Relaxed surfaces of TiO2N4B4 (P3)

Miller indices refer to the conventional cell with roughly a = 5.0 Å, c = 15.3 Å. A slab's termination, or an adsorbate's site, needn't be the most stable one. Unless it was free, the lattice is the bulk crystal's, which may come from another functional.

A (0001) slab (12 B, 12 N, 6 O and 3 Ti atoms), relaxed in r2SCAN with the first 17 atoms held:
33
Lattice="5.0259 0 0 -2.5129 4.3526 0 0 0 26.564" pbc="T T F"
O 0.803 1.47 10.581
O -1.642 2.922 10.581
O 0.839 4.313 10.581
Ti 2.513 1.451 11.319
Ti 0 0 11.564
Ti 0 2.902 11.818
O 1.673 0.039 12.554
O 4.155 1.429 12.554
O 1.71 2.884 12.554
N 1.256 0.726 15.784
N 3.769 0.725 15.784
B -0.001 1.45 15.779
B 2.513 1.451 15.781
N 0 2.902 15.768
N 2.514 2.902 15.784
B -1.257 3.628 15.779
B 1.258 3.627 15.779
B 0 0 7.351
N -0.001 1.451 7.351
N 2.513 1.451 7.37
B -1.256 2.177 7.358
B 1.255 2.177 7.358
N -1.256 3.628 7.351
N 1.257 3.626 7.351
B 0 4.351 7.358
N 0 0 19.213
N 2.513 0 19.213
B 1.256 0.725 19.212
B 3.769 0.725 19.212
N -1.256 2.176 19.213
N 1.256 2.176 19.213
B 0 2.902 19.212
B 2.513 2.902 19.212
